Relaxed point defects in ScHf6N8 (Fm-3m)

Each is one defect in a periodic cell, named by the atoms that it adds and removes. Nearby atoms may have rearranged, and its site needn't be the most stable one. Unless it was free, the lattice is the bulk crystal's, which may come from another functional.

Co in place of one Sc atom (CoHf36N48Sc5), relaxed in r2SCAN:
90
Lattice="8.9695 -4.4848 4.4848 17.939 0 0 13.4543 -4.4848 17.939" pbc="T T T"
Co 0 0 0
N 2.083 0 0
N 6.796 0 0
Sc 8.97 0 0
N 11.143 0 0
N 15.856 0 0
Hf 4.485 -2.242 2.242
N 6.733 -2.247 2.247
N 11.207 -2.247 2.247
Hf 13.454 -2.242 2.242
N 15.702 -2.238 2.238
Hf 17.939 -2.228 2.228
N 20.176 -2.238 2.238
Hf 8.97 -2.256 2.256
N 8.97 -2.402 4.485
Hf 6.74 -2.257 4.485
Hf 11.2 -2.255 4.485
N 17.939 -2.305 4.478
N 13.448 -2.179 4.485
Hf 15.697 -2.241 4.483
Hf 20.181 -2.242 4.483
N 22.431 -2.182 4.484
N 26.908 -4.485 6.567
Hf 11.199 -4.485 6.713
Hf 15.697 -4.487 6.727
N 17.939 -4.491 6.665
Hf 20.181 -4.486 6.729
Hf 24.678 -4.485 6.714
Hf 8.97 -2.256 6.714
N 6.732 -2.247 6.723
N 11.207 -2.247 6.722
Hf 13.453 -2.244 6.725
N 15.697 -2.242 6.727
Hf 17.939 -2.241 6.729
N 20.181 -2.243 6.728
Hf 22.425 -2.244 6.725
N 13.447 -4.486 6.788
N 22.43 -4.484 6.79
N 11.274 -4.486 8.962
Sc 13.454 -4.489 8.965
N 15.635 -4.492 8.968
N 20.244 -4.491 8.969
Sc 22.424 -4.484 8.97
N 24.603 -4.485 8.963
N 13.455 -2.313 8.968
N 22.423 -2.305 8.977
Hf 6.727 -2.242 8.97
Hf 11.21 -2.244 8.967
Hf 15.697 -2.242 8.97
N 13.454 -4.486 11.141
N 22.424 -4.478 11.149
Hf 11.212 -4.485 11.212
Hf 15.698 -4.487 11.21
Hf 20.181 -4.485 11.212
Hf 24.664 -4.482 11.213
N 17.939 -4.492 11.275
N 26.909 -4.484 11.282
N 17.94 -6.664 13.447
N 26.908 -6.657 13.455
Hf 29.153 -6.726 13.457
N 15.759 -4.484 13.461
Sc 17.939 -4.485 13.454
N 20.119 -4.478 13.455
N 24.728 -4.477 13.456
Sc 26.909 -4.481 13.458
N 29.089 -4.483 13.462
N 17.932 -4.485 15.634
N 26.915 -4.484 15.636
Hf 17.937 -6.725 15.699
N 20.182 -6.727 15.696
Hf 22.424 -6.729 15.695
N 24.666 -6.728 15.697
Hf 26.91 -6.725 15.698
N 29.156 -6.723 15.701
Hf 31.393 -6.714 15.71
N 33.631 -6.722 15.701
Hf 15.684 -4.485 15.709
Hf 20.182 -4.483 15.695
Hf 24.666 -4.483 15.697
Hf 29.164 -4.485 15.711
N 22.424 -4.478 15.759
N 13.454 -4.485 15.857
N 17.932 -6.788 17.94
N 26.915 -6.79 17.939
Hf 20.182 -6.727 17.941
N 22.424 -6.665 17.945
Hf 24.666 -6.729 17.941
Hf 29.163 -6.714 17.939
Hf 33.623 -6.713 17.939
N 31.393 -6.567 17.939

Co in place of one Hf atom (CoHf35N48Sc6, net moment 2.3 μB), relaxed in r2SCAN:
90
Lattice="8.9695 -4.4848 4.4848 17.939 0 0 13.4543 -4.4848 17.939" pbc="T T T"
Hf 13.456 -2.235 2.249
N 15.697 -2.233 2.241
N 20.182 -2.226 2.247
Hf 4.487 -2.23 2.255
N 6.732 -2.237 2.258
N 11.217 -2.244 2.251
N 8.974 -2.312 4.386
Sc 8.972 -4.465 4.504
N 11.13 -4.472 4.496
N 24.754 -4.473 4.497
N 17.939 -2.319 4.485
Hf 6.801 -2.228 4.511
Hf 11.14 -2.227 4.512
N 13.45 -2.166 4.492
Hf 15.715 -2.242 4.483
Hf 20.172 -2.243 4.483
N 22.435 -2.167 4.495
N 17.944 -4.484 6.65
N 26.909 -4.583 6.657
Hf 11.144 -4.458 6.741
Hf 15.712 -4.486 6.726
Hf 20.169 -4.485 6.726
Hf 24.743 -4.457 6.742
N 6.697 -2.241 6.729
Co 8.972 -2.248 6.721
N 11.247 -2.24 6.727
Hf 13.477 -2.24 6.727
N 15.689 -2.241 6.728
Hf 17.942 -2.241 6.728
N 20.194 -2.241 6.729
Hf 22.406 -2.242 6.729
N 13.449 -4.474 6.802
N 22.434 -4.477 6.802
Hf 6.805 -2.255 8.945
Hf 11.143 -2.254 8.946
N 11.265 -4.482 8.97
Sc 13.457 -4.483 8.971
N 15.649 -4.484 8.972
N 20.234 -4.484 8.972
Sc 22.426 -4.483 8.971
N 24.62 -4.482 8.969
N 13.449 -2.315 8.961
N 22.434 -2.315 8.965
N 13.465 -4.492 11.139
N 22.419 -4.489 11.138
Hf 15.771 -4.508 11.2
Hf 20.108 -4.509 11.199
Hf 24.684 -4.481 11.215
Hf 29.141 -4.48 11.216
N 26.909 -4.483 11.291
N 17.944 -4.383 11.285
N 15.784 -4.494 13.445
Sc 17.942 -4.502 13.437
N 20.099 -4.493 13.444
Hf 24.681 -6.723 13.459
Hf 29.138 -6.724 13.457
N 26.913 -6.647 13.456
N 24.738 -4.48 13.457
Sc 26.911 -4.476 13.463
N 29.084 -4.481 13.459
N 17.94 -6.654 13.556
N 17.941 -4.463 15.642
N 26.913 -4.469 15.639
Hf 17.944 -6.714 15.731
N 20.182 -6.729 15.683
Hf 22.427 -6.737 15.686
N 24.671 -6.74 15.694
Hf 26.908 -6.692 15.709
N 29.156 -6.733 15.701
Hf 31.396 -6.731 15.692
N 33.636 -6.723 15.69
Hf 15.7 -4.483 15.698
Hf 20.18 -4.495 15.694
Hf 24.669 -4.483 15.698
Hf 29.158 -4.471 15.701
N 13.458 -4.503 15.753
N 22.425 -4.497 15.757
Hf 20.185 -6.726 17.94
N 22.427 -6.666 17.927
Hf 24.673 -6.729 17.928
Hf 29.154 -6.726 17.94
N 31.394 -6.67 17.92
N 20.254 -4.485 17.937
Sc 22.427 -4.49 17.933
N 24.6 -4.487 17.938
N 17.941 -6.785 17.954
N 26.913 -6.781 17.96
Hf 33.635 -6.722 17.952
Hf 22.425 -6.737 20.149
Hf 31.399 -6.758 20.172

Co in place of one N atom (CoHf36N47Sc6, net moment 2.1 μB), relaxed in r2SCAN:
90
Lattice="8.9695 -4.4848 4.4848 17.939 0 0 13.4543 -4.4848 17.939" pbc="T T T"
N 15.785 -0.002 0.004
N 6.704 -2.241 2.244
Hf 8.958 -2.239 2.242
N 11.195 -2.239 2.242
Hf 13.429 -2.222 2.224
N 15.673 -2.241 2.243
Hf 17.925 -2.243 2.246
N 20.165 -2.242 2.244
Hf 22.395 -2.26 2.262
Co 12.921 -4.481 4.484
N 15.71 -4.48 4.482
Sc 17.912 -4.484 4.486
N 20.09 -4.483 4.486
Sc 26.877 -4.483 4.486
N 8.972 -2.317 4.488
N 17.918 -2.311 4.488
Hf 20.16 -2.265 4.491
Hf 6.717 -2.239 4.48
N 13.412 -2.23 4.485
Hf 15.711 -2.229 4.489
N 22.411 -2.174 4.481
Hf 11.153 -2.112 4.49
N 13.414 -4.484 6.74
Hf 15.712 -4.488 6.74
N 17.918 -4.481 6.658
Hf 20.159 -4.477 6.704
Hf 24.654 -4.481 6.729
N 26.912 -4.481 6.652
N 15.678 -2.251 6.729
N 6.711 -2.24 6.718
Hf 8.957 -2.235 6.738
N 11.192 -2.237 6.733
Hf 13.427 -2.223 6.745
Hf 17.926 -2.237 6.729
N 20.172 -2.232 6.737
Hf 22.412 -2.246 6.723
N 22.409 -4.489 6.793
Hf 11.155 -4.481 6.857
N 11.262 -4.485 8.977
Sc 13.447 -4.484 8.965
N 15.615 -4.48 8.967
N 20.227 -4.475 8.969
Sc 22.41 -4.491 8.967
N 24.582 -4.505 8.954
N 13.443 -2.31 8.964
N 22.406 -2.327 8.966
Hf 24.654 -2.271 8.964
N 13.441 -4.486 11.131
N 22.408 -4.491 11.141
Hf 11.201 -4.478 11.209
Hf 15.683 -4.489 11.214
Hf 20.169 -4.476 11.243
Hf 24.654 -4.49 11.187
N 17.922 -4.479 11.299
N 26.897 -4.476 11.282
N 15.743 -4.482 13.447
N 17.923 -6.654 13.463
Hf 20.169 -6.699 13.462
Hf 24.655 -6.722 13.45
Hf 29.137 -6.727 13.461
N 26.896 -6.643 13.458
Sc 17.925 -4.48 13.463
N 20.098 -4.467 13.478
N 24.717 -4.49 13.457
Sc 26.902 -4.478 13.456
N 29.069 -4.48 13.452
Hf 15.637 -4.487 15.568
N 26.896 -4.479 15.631
Hf 17.911 -6.742 15.68
N 20.163 -6.726 15.707
Hf 22.411 -6.727 15.694
N 24.657 -6.735 15.689
Hf 26.896 -6.721 15.703
N 29.135 -6.716 15.697
Hf 31.381 -6.735 15.692
N 33.616 -6.73 15.693
N 17.897 -4.482 15.687
Hf 20.196 -4.487 15.687
Hf 24.645 -4.488 15.722
Hf 29.141 -4.477 15.696
N 13.456 -4.485 15.774
N 22.403 -4.486 15.768
Hf 33.579 -6.855 17.938
N 26.893 -6.791 17.946
N 17.899 -6.737 17.941
Hf 20.197 -6.737 17.945
N 22.403 -6.656 17.938
Hf 24.644 -6.701 17.933
Hf 29.139 -6.726 17.937
N 31.397 -6.649 17.938
